Relaxed surfaces of Ni2GeSi (P21/m)

Miller indices refer to the conventional cell with roughly a = 5.3 Å, b = 3.4 Å, c = 5.8 Å, beta = 90.1°. A slab's termination, or an adsorbate's site, needn't be the most stable one. Unless it was free, the lattice is the bulk crystal's, which may come from another functional.

A (001) slab (12 Ge, 24 Ni and 12 Si atoms), relaxed in r2SCAN:
48
Lattice="5.2143 0 0 0 6.7626 0 0 0 30.1324" pbc="T T F"
Ge 3.963 5.908 6.93
Ge 3.312 2.528 7.088
Ni 5.094 1.062 7.76
Ni 5.094 3.994 7.76
Ni 2.549 0.572 8.237
Ni 2.549 4.483 8.24
Si 1.237 2.528 8.704
Si 0.821 5.91 8.778
Si 4.19 0.801 9.796
Si 4.19 4.256 9.797
Ni 2.691 2.528 10.367
Ni 2.611 5.911 10.385
Ni 0.001 2.527 10.971
Ni 5.207 5.911 11.024
Ge 1.605 0.851 11.676
Ge 1.605 4.205 11.67
Ge 3.614 2.527 12.683
Ge 3.561 5.911 12.681
Ni 5.198 0.821 13.349
Ni 5.198 4.235 13.34
Ni 2.542 0.847 14.001
Ni 2.539 4.209 13.998
Si 0.941 2.53 14.582
Si 0.952 5.907 14.595
Si 4.25 0.836 15.497
Si 4.24 4.221 15.484
Ni 2.649 2.518 16.078
Ni 2.652 5.92 16.081
Ni 5.207 2.544 16.73
Ni 5.208 5.893 16.739
Ge 1.577 0.839 17.396
Ge 1.63 4.218 17.398
Ge 3.586 2.514 18.403
Ge 3.586 5.923 18.409
Ni 5.19 0.838 19.108
Ni 5.198 4.218 19.054
Ni 2.5 0.838 19.712
Ni 2.58 4.218 19.694
Si 1.001 2.565 20.283
Si 1.001 5.873 20.282
Si 4.37 4.219 21.301
Si 3.955 0.838 21.375
Ni 2.642 2.793 21.842
Ni 2.642 5.645 21.839
Ni 0.097 2.304 22.319
Ni 0.097 6.134 22.319
Ge 1.879 0.838 22.991
Ge 1.228 4.22 23.149

A (011) slab (8 Ge, 16 Ni and 8 Si atoms), relaxed in r2SCAN:
32
Lattice="5.2143 0 0 -0.0076 6.6444 0 0 0 24.6799" pbc="T T F"
Ge 1.709 3.913 6.948
Si 0.938 0.589 7.272
Ni 2.618 1.904 7.956
Ni 0.059 5.283 7.984
Ni 0.076 2.531 8.135
Ni 2.534 5.945 8.222
Ge 3.579 3.942 8.843
Si 4.248 0.594 8.868
Ge 1.603 2.428 9.962
Si 0.992 5.747 9.97
Ni 2.673 0.416 10.71
Ni 5.182 3.854 10.771
Ni 5.212 0.977 10.979
Ni 2.561 4.409 11.081
Si 4.245 5.711 11.837
Ge 3.606 2.419 11.87
Ge 1.601 0.784 12.81
Si 0.954 4.137 12.843
Ni 2.638 5.438 13.599
Ni 5.209 2.226 13.701
Ni 0.017 5.993 13.909
Ni 2.534 2.787 13.969
Ge 3.603 0.775 14.718
Si 4.207 4.1 14.71
Si 0.958 2.609 15.811
Ge 1.62 5.905 15.837
Ni 5.131 0.672 16.544
Ni 2.665 3.903 16.458
Ni 2.589 1.299 16.724
Ni 5.14 4.565 16.696
Si 4.269 2.614 17.408
Ge 3.49 5.934 17.732

A (10-1) slab (6 Ge, 12 Ni and 6 Si atoms), relaxed in r2SCAN:
24
Lattice="3.3813 0 0 0 7.7346 0 0 0 24.781" pbc="T T F"
Ge 0.845 2.96 6.993
Si 0.845 7.476 7.687
Ni 2.536 1.304 7.792
Ni 0.845 5.191 8.008
Ni 2.536 6.788 9.177
Ni 0.845 2.954 9.371
Si 2.536 4.524 9.403
Ge 2.536 1.379 10.074
Ge 0.845 7.056 10.837
Si 0.845 3.916 11.483
Ni 2.536 5.487 11.608
Ni 0.845 1.662 11.74
Ni 2.536 3.277 13.041
Ni 0.845 7.187 13.173
Si 2.536 1.024 13.298
Ge 2.536 5.618 13.944
Ge 0.845 3.56 14.707
Si 0.845 0.416 15.378
Ni 2.536 1.985 15.41
Ni 0.845 5.886 15.604
Ni 2.536 7.483 16.773
Ni 0.845 3.635 16.989
Si 2.536 5.197 17.094
Ge 2.536 1.979 17.787

A (111) slab (10 Ge, 20 Ni and 10 Si atoms), relaxed in r2SCAN:
40
Lattice="6.2146 0 0 1.8333 6.3865 0 0 0 26.3868" pbc="T T F"
Ni 5.926 6.101 7.49
Si 1.906 0.154 7.817
Ge 6.05 3.901 7.908
Ge 3.565 3.209 7.975
Ni 2.024 4.965 8.176
Ni 1.351 2.28 8.371
Si 5.772 0.823 8.455
Ni 3.528 1.191 9.306
Ni 4.408 5.095 9.517
Si 2.184 5.396 10.34
Ni 6.65 3.899 10.459
Ge 1.796 2.017 10.652
Ge 4.362 3.057 10.681
Ni 5.738 1.179 10.779
Si 5.854 6.025 11.001
Ni 3.607 6.319 11.83
Ni 2.604 3.879 12.107
Si 6.55 4.178 12.768
Ge 6.183 0.793 13.119
Ni 4.812 2.677 13.069
Ge 2.561 1.807 13.268
Ni 5.764 6.31 13.317
Si 4.026 4.808 13.619
Ni 1.758 5.108 14.28
Ni 6.97 2.667 14.557
Si 4.723 2.962 15.386
Ni 3.005 1.422 15.608
Ge 0.732 0.583 15.735
Ge 6.215 5.93 15.706
Ni 3.927 5.088 15.928
Si 2.178 3.59 16.047
Ni 6.169 3.892 16.869
Ni 5.216 1.409 17.081
Si 2.972 1.777 17.931
Ni 1.177 0.321 18.015
Ni 2.338 4.021 18.21
Ge 7.012 5.778 18.412
Ge 4.527 5.086 18.479
Si 6.837 2.447 18.57
Ni 4.651 2.886 18.897
